Relaxed crystal structures

Ni4GeB (P-1), no spin, relaxed in r2SCAN:
{"group": "P-1", "cell": {"a": 5.575, "b": 6.041, "c": 4.183, "alpha": 103.32, "beta": 97.38, "gamma": 112.68}, "sites": [["Ni", "2i", 0.9171, 0.2766, 0.0804], ["Ni", "2i", 0.7195, 0.0417, 0.4545], ["Ni", "2i", 0.7975, 0.6495, 0.3453], ["Ni", "2i", 0.3802, 0.2089, 0.1409], ["Ge", "2i", 0.3518, 0.6143, 0.2727], ["B", "2i", 0.0045, 0.9989, 0.2275]]}

La3Ni2Ge2 (Pbcm), no spin, relaxed in r2SCAN:
{"group": "Pbcm", "cell": {"a": 5.677, "b": 8.292, "c": 13.066}, "sites": [["La", "8e", 0.1524, 0.3973, 0.0963], ["La", "4d", 0.6631, 0.2502, 0.25], ["Ni", "8e", 0.3913, 0.0413, 0.0883], ["Ge", "4d", 0.1767, 0.1, 0.25], ["Ge", "4c", 0.6492, 0.25, 0]]}
